Relaxed structures: amorphous Al56Si44 oxynitride with 14% N

A learned potential made each cell by melting and quenching, and DFT then relaxed it at 0 K.

A cell of the glass, with its volume free (Al21N9O52Si17), relaxed in r2SCAN+rVV10:
99
Lattice="10.7212 0 0 0 10.7212 0 0 0 10.7212" pbc="T T T"
O 2.261 4.121 0.239
Al 8.331 9.89 0.173
N 0.873 1.412 0.436
Al 0.374 3.214 0.463
O 9.231 3.632 0.732
Si 5.307 4.347 0.746
O 4.96 8.683 0.833
O 6.787 3.769 0.947
O 2.472 7.389 0.931
O 7.603 8.502 0.939
O 4.982 5.879 0.955
O 1.429 9.852 1.346
O 9.562 10.402 1.272
Si 0.238 0.362 1.601
O 4.38 3.5 1.79
Si 6.284 8.714 1.768
Si 8.052 3.317 1.865
Al 4.005 6.901 1.931
Al 2.555 3.999 1.974
Si 1.83 8.414 2.003
O 8.032 1.709 2.221
O 0.761 3.653 2.151
O 6.41 10.176 2.483
O 5.659 7.468 2.748
O 3.069 5.511 2.902
O 3.248 8.453 2.931
O 0.721 7.892 3.036
O 0.361 0.84 3.161
Si 7.036 0.788 3.15
O 2.697 2.512 3.159
O 8.072 4.175 3.189
Al 4.404 2.65 3.338
O 5.806 1.743 3.472
Al 0.968 2.59 3.59
O 7.451 8.276 4.087
Si 6.119 7.371 4.349
Si 3.54 9.02 4.482
O 3.887 10.601 4.458
Al 2.894 4.955 4.606
Si 0.49 8.425 4.574
N 9.922 9.465 4.596
N 7.833 0.333 4.68
Al 9.891 0.621 4.739
O 10.232 2.372 4.692
O 4.382 3.833 4.768
O 1.361 4.067 4.764
Al 7.718 4.629 4.826
O 6.461 5.904 4.842
O 4.834 8.171 5.009
Si 8.293 9.317 4.997
O 2.003 8.925 5.081
O 6.945 3.115 5.619
Al 10.529 3.824 5.603
O 0.326 7.221 5.672
N 9.182 4.956 5.768
O 3.05 6.172 5.757
Si 3.715 0.656 5.929
O 2.268 1.407 5.926
Si 5.323 3.297 6.028
Al 6.85 1.234 6.054
N 5.038 1.647 6.206
O 7.935 8.776 6.455
O 10.15 0.52 6.576
Al 9.849 6.298 6.639
Al 1.82 6.791 6.705
Al 0.948 1.342 7.036
O 3.702 10.148 6.957
O 0.319 3.016 7.186
O 5.36 4.282 7.308
O 0.718 5.521 7.395
O 7.275 0.317 7.585
O 1.991 8.013 7.877
O 9.393 7.064 8.047
Al 7.437 9.2 8.044
Al 2.455 9.673 8.013
Si 0.845 4.14 8.235
Al 9.966 10.719 8.362
N 1.122 0.196 8.483
O 2.391 3.756 8.486
O 6.544 2.41 8.713
O 5.958 8.739 8.746
Si 6.098 3.969 8.75
Si 7.498 1.18 9.03
O 9.096 1.389 9.057
O 7.466 4.736 9.111
N 8.972 9.293 9.217
O 2.954 6.149 9.373
Si 9.703 7.681 9.501
O 10.63 4.153 9.573
Si 3.186 4.597 9.667
Al 2.168 7.674 9.765
N 3.049 9.493 9.761
N 4.799 4.067 9.859
Al 4.815 9.146 9.903
O 0.478 8.025 10.003
Al 8.906 4.863 10.093
Al 1.761 0.066 10.249
O 7.045 0.283 10.299
O 9.171 6.512 10.499

A cell of the glass, with its volume free (Al21N9O52Si17), relaxed in r2SCAN+rVV10:
99
Lattice="10.5858 0 0 0 10.5858 0 0 0 10.5858" pbc="T T T"
O 6.338 7.722 0.012
O 0.559 1.9 0.097
O 5.208 5.375 0.212
N 2.864 0.382 0.281
O 2.765 3.233 0.31
O 8.889 1.754 0.515
Si 2.091 1.809 0.685
O 3.59 7.881 0.679
Si 9.906 7.98 0.665
N 0.969 8.188 0.801
Al 8.295 0.184 0.939
Si 8.898 4.935 1.098
O 9.315 6.501 1.181
Si 5.317 8.023 1.229
Al 3.004 9.51 1.443
O 9.115 9.223 1.552
Al 10.219 2.118 1.742
O 7.368 4.779 1.656
Si 5.868 5.411 1.67
N 4.978 9.58 1.794
N 9.97 3.963 2.008
O 5.4 1.827 2.07
O 1.59 1.963 2.249
Si 5.79 0.271 2.493
O 7.437 0.298 2.512
O 4.875 4.42 2.51
N 5.802 6.912 2.458
O 9.991 0.711 2.815
Si 5.21 3.026 3.142
N 2.37 9.855 3.057
Al 8.876 9.862 3.255
Si 10.253 4.378 3.642
Al 0.879 10.583 3.614
Al 2.046 2.539 3.847
O 5.158 0.265 4.039
O 3.832 2.617 4.058
O 1.15 3.932 4.091
O 6.414 3.146 4.212
O 10.206 5.897 4.233
O 7.695 9.076 4.245
Al 3.693 9.664 4.198
Al 5.799 7.195 4.299
O 10.319 9.373 4.345
O 9.082 3.544 4.437
O 4.248 8.045 4.4
O 1.32 1.257 4.801
Al 4.354 1.36 5.193
Si 7.711 3.282 5.214
O 5.06 5.857 5.429
O 1.969 6.491 5.547
Al 3.601 6.913 5.621
O 3.338 0.084 5.694
Si 0.413 6.093 5.671
Si 7.515 9.148 5.849
N 7.85 1.781 5.969
N 6.679 7.652 6.014
Si 10.258 9.003 5.976
O 10.212 7.413 6.276
O 6.211 10.153 6.283
O 7.486 4.467 6.351
Al 1.855 0.795 6.528
O 5.227 2.024 6.538
O 1.104 9.55 6.548
O 0.291 4.769 6.599
N 8.935 9.874 6.604
Si 6.568 1.1 6.764
Al 6.486 5.939 6.752
O 2.681 2.619 6.86
O 3.731 8.247 6.854
Al 9.219 1.229 7.054
O 0.339 1.66 7.134
Al 1.041 3.348 7.247
Al 5.41 8.229 7.399
Al 2.32 8.881 7.69
Al 4.282 2.987 7.839
O 5.236 6.557 8.013
O 2.5 0.021 8.172
O 6.859 0.881 8.333
O 8.905 2.66 8.285
O 5.932 3.916 8.351
Al 7.81 4.173 8.379
O 7.632 5.974 8.38
O 6.852 8.787 8.378
O 3.473 4.464 8.684
O 0.942 3.736 9.01
O 2.178 7.782 8.965
O 4.249 1.815 9.074
Al 5.047 5.256 9.134
O 4.768 9.863 9.069
Si 6.385 10.151 9.17
Si 3.575 0.419 9.346
Al 7.612 7.466 9.394
Al 9.826 2.791 9.807
Si 2.26 4.324 9.813
O 9.158 8.121 9.809
O 8.881 4.317 10.125
O 2.053 5.725 10.541
Si 2.103 7.364 10.521
O 6.976 10.358 10.581

A cell of the glass, with its volume free (Al22N8O55Si17), relaxed in r2SCAN+rVV10:
102
Lattice="10.5388 0 0 0 10.5388 0 0 0 10.5388" pbc="T T T"
Si 5.535 0.772 0.06
Si 6.232 5.786 0.157
O 2.037 1.362 0.262
O 4.703 5.593 0.527
O 6.823 1.62 0.797
Al 0.188 5.557 0.823
Al 7.749 3.23 0.926
Si 9.945 8.719 1.04
N 8.265 9.192 1.157
O 4.435 0.704 1.256
Si 3.175 1.737 1.299
O 3.654 3.258 1.286
O 10.298 7.188 1.256
O 7.155 6.295 1.357
Al 8.199 0.569 1.481
Al 3.594 4.991 1.705
O 9.518 4.536 1.779
O 1.721 5.323 1.768
O 0.197 9.836 1.907
O 9.027 2.031 2.002
O 5.612 8.727 2.005
Si 7.131 8.853 2.408
O 7.075 3.856 2.465
Si 9.728 3.256 2.804
O 3.97 6.457 2.828
O 2.579 1.415 2.898
Al 4.221 8.21 2.904
O 2.772 9.078 2.877
O 0.795 3.226 3.009
Al 7.434 5.736 3.025
Al 1.503 10.174 3.06
O 7.423 10.444 3.079
Si 1.564 4.643 3.26
O 7.589 7.652 3.416
N 3.162 4.247 3.647
Al 6.281 3.295 3.921
Si 3.113 2.571 4.031
O 4.762 2.262 4.137
O 9.164 3.338 4.31
N 6.03 5.123 4.411
O 0.767 5.48 4.384
Al 4.166 5.71 4.416
O 8.744 5.78 4.365
O 4.902 8.165 4.58
Al 7.688 0.256 4.825
N 0.912 10.278 4.821
Al 8.631 7.493 4.89
O 7.015 2.059 5.056
O 8.513 9.245 5.177
O 10.352 7.888 5.299
O 2.383 2.424 5.419
Al 9.892 4.711 5.423
O 3.775 10.433 5.506
Al 5.251 1.383 5.63
O 3.013 6.378 5.627
Al 1.214 6.84 5.615
O 6.154 10.374 5.646
O 9.148 0.827 5.704
Si 10.029 9.745 5.707
Si 4.977 9.228 5.764
Si 6.813 5.376 5.909
Si 2.169 10.118 5.946
Al 8.714 2.531 6.075
O 7.493 6.867 6.268
O 10.425 3.203 6.395
O 7.97 4.29 6.365
O 2.125 8.517 6.413
O 0.331 5.683 6.771
Al 1.371 2.328 6.875
O 5.515 5.39 6.903
O 4.922 2.319 6.984
Al 3.4 7.466 7.045
O 1.898 0.595 7.161
N 4.826 8.558 7.262
O 10.204 9.585 7.351
O 8.321 2.442 7.966
Al 7.688 6.938 8.072
O 2.581 2.574 8.296
Si 4.216 2.676 8.372
Si 4.845 5.629 8.396
Si 0.028 5.933 8.417
O 3.435 6.367 8.353
O 0.717 7.408 8.437
O 7.642 8.624 8.378
O 0.251 1.69 8.606
N 8.896 5.757 8.599
Si 0.433 8.966 8.658
Al 5.804 8.627 8.77
O 4.663 4.12 8.884
Al 8.195 4.119 8.856
Al 1.819 0.962 9.11
Si 9.319 1.85 9.169
N 6.094 6.636 9.154
O 1.687 9.744 9.233
O 4.732 1.632 9.476
O 0.635 5.169 9.712
Al 7.998 9.556 9.828
O 9.86 8.941 9.897
N 6.161 9.935 9.936
O 8.776 0.625 10.057
O 9.062 3.143 10.141
O 6.97 4.331 10.21

A cell of the glass, with its volume free (Al21N9O52Si17), relaxed in r2SCAN+rVV10:
99
Lattice="10.383 0 0 0 10.383 0 0 0 10.383" pbc="T T T"
Al 7.472 5.688 0.006
O 3.953 3.44 0.102
Si 6.94 8.558 0.125
O 3.297 9.255 0.115
Al 8.493 2.744 0.419
O 6.181 4.51 0.426
O 0.263 6.206 0.621
O 0.545 9.622 0.749
O 7.083 9.95 0.903
Al 0.691 2.345 1.16
O 5.171 1.445 1.268
N 7.028 7.185 1.334
Al 4.679 4.37 1.486
O 4.356 6.083 1.456
O 2.231 1.729 1.608
O 9.639 3.369 1.689
Si 6.558 0.747 1.878
O 7.683 1.91 1.944
Si 0.524 6.17 2.199
Si 0.226 9.96 2.303
Al 3.699 1.778 2.425
Si 5.573 6.612 2.37
O 10.186 1.143 2.502
O 1.563 7.313 2.609
Si 8.311 7.556 2.622
O 1.061 4.771 2.807
O 9.324 6.306 2.755
N 9.315 8.998 2.817
O 1.67 9.725 3.01
N 4.314 3.438 3.088
O 4.794 7.876 3.133
Al 9.034 2.531 3.197
O 6.093 5.367 3.241
O 6.106 0.125 3.269
Al 2.969 7.421 3.617
O 3.639 0.71 3.921
N 7.405 7.968 4.007
Al 5.901 8.938 4.063
O 7.659 3.385 4.156
Al 5.944 3.766 4.223
O 3.13 5.814 4.169
Si 3.48 4.301 4.384
Si 2.362 10.07 4.407
Al 0.764 4.416 4.458
Si 8.783 8.925 4.47
N 10.019 3.004 4.798
O 2.211 3.413 4.983
N 3.069 8.67 5.042
O 1.319 0.478 5.283
Al 4.824 0.855 5.281
O 9.722 7.929 5.32
O 8.454 10.269 5.283
O 5.718 2.313 5.397
O 4.612 4.371 5.58
O 0.558 5.659 5.613
O 5.71 9.75 5.637
Al 0.944 2.095 5.677
Al 8.561 3.746 5.686
O 8.398 5.488 5.966
Si 9.658 6.489 6.09
O 3.691 1.397 6.55
Al 7.25 10.037 6.512
Si 3.483 8.083 6.604
O 4.913 7.325 6.717
Al 4.525 3.015 6.77
O 2.296 7.09 7.063
O 8.291 2.979 7.261
O 7.578 8.413 7.297
O 0.899 1.855 7.42
O 6.815 0.835 7.632
N 9.92 7.075 7.73
O 3.566 9.262 7.783
Al 6.116 7.514 7.926
Al 2.669 1.351 8.014
Si 7.078 2.348 8.089
O 2.976 3.142 8.113
N 5.619 3.238 8.225
Si 1.186 6.871 8.185
O 9.498 9.908 8.2
Si 8.977 8.396 8.256
Al 0.01 0.947 8.65
O 1.253 5.288 8.678
O 6.59 6.077 8.849
O 1.64 0.293 9.11
O 4.264 0.849 9.14
Al 5.353 4.817 9.142
O 3.733 5.441 9.083
Si 4.301 9.571 9.228
Si 2.678 4.208 9.333
O 1.378 7.995 9.319
N 5.703 8.652 9.368
O 7.148 2.131 9.771
O 8.332 8.075 9.753
Al 5.173 2.181 9.908
O 8.728 4.503 9.986
Al 0.092 4.842 10.015
O 9.903 1.83 10.092
Si 1.728 9.34 10.098
O 1.411 3.67 10.342

A cell of the glass, with its volume free (Al21N9O52Si17), relaxed in r2SCAN+rVV10:
99
Lattice="10.6278 0 0 0 10.6278 0 0 0 10.6278" pbc="T T T"
N 5.32 6.489 0.031
O 9.55 9.63 0.05
Al 6.618 1.574 0.213
O 2.869 1.905 0.329
O 0.099 6.562 0.492
Al 7.029 7.032 0.5
O 2.733 7.372 0.609
O 8.293 2.267 0.744
O 0.46 0.907 1.119
Al 1.211 7.485 1.441
Si 10.261 10.163 1.379
O 6.483 1.004 1.831
Si 2.996 2.213 1.929
O 0.629 9.032 1.927
O 4.275 3.15 2.099
O 7.186 7.247 2.178
O 8.961 0.026 2.286
Si 7.971 1.28 2.374
O 1.668 3.034 2.497
O 3.11 0.799 2.78
O 6.689 4.648 2.878
Al 4.932 4.322 3.167
O 1.307 6.671 3.166
O 9.014 5.567 3.341
O 3.916 5.71 3.323
Si 7.471 6.115 3.26
N 8.106 2.122 3.788
O 9.483 8.162 3.83
Al 10.256 6.638 3.929
Si 1.374 3.226 4.08
Si 2.591 6.078 4.136
Al 7.259 3.613 4.316
Si 2.878 0.641 4.373
O 10.128 0.108 4.604
O 5.486 3.333 4.616
O 10.417 3.25 4.64
O 1.935 4.641 4.616
O 6.845 6.337 4.715
Al 9.477 1.664 4.864
N 1.998 1.938 4.93
Si 9.433 9.325 4.908
O 2.525 9.822 5.096
O 4.393 0.69 5.185
O 2.806 7.039 5.407
O 5.371 8.512 5.365
O 7.903 9.547 5.433
O 10.384 6.078 5.658
Al 4.932 2.245 5.873
N 7.951 4.221 6.043
Al 9.856 4.418 5.954
Al 4.275 9.685 5.982
O 10.391 8.747 6.134
Si 6.691 8.849 6.236
Al 6.618 5.74 6.341
O 4.877 5.245 6.542
Al 1.417 9.49 6.608
O 9.085 1.7 6.67
Al 1.862 2.104 6.778
O 6.249 1.94 7.038
N 3.593 2.773 6.996
O 7.249 7.481 6.994
Al 10.503 7.203 7.073
N 0.936 0.552 7.165
Al 7.754 2.821 7.228
O 0.353 3.554 7.167
Al 2.816 6.909 7.169
O 5.933 9.948 7.248
Si 3.717 4.393 7.293
O 2.37 5.241 7.412
O 3.26 9.357 7.422
O 1.419 7.866 7.565
Si 10.015 0.739 7.773
O 9.061 10.118 8.077
O 6.55 5.609 8.341
Al 5.886 0.765 8.371
N 9.616 6.46 8.433
Al 7.854 6.844 8.619
O 4.091 0.746 8.667
O 3.981 6.889 8.659
Si 0.469 3.298 8.78
O 1.963 2.675 8.94
O 7.942 3.025 8.93
O 4.246 4.35 8.971
Si 3.317 9.978 8.969
N 10.263 1.764 9.219
Si 5.156 5.711 9.174
Al 3.797 2.487 9.38
Al 8.277 9.684 9.575
O 1.91 10.262 9.628
O 7.026 0.307 9.662
O 7.393 8.164 9.736
O 5.486 2.282 9.805
O 4.275 9.088 9.935
Si 9.091 2.811 10.029
N 10.221 4.146 9.957
Si 9.803 5.852 10.038
Al 1.294 1.13 10.263
Si 4.002 7.533 10.326
O 8.198 5.88 10.464
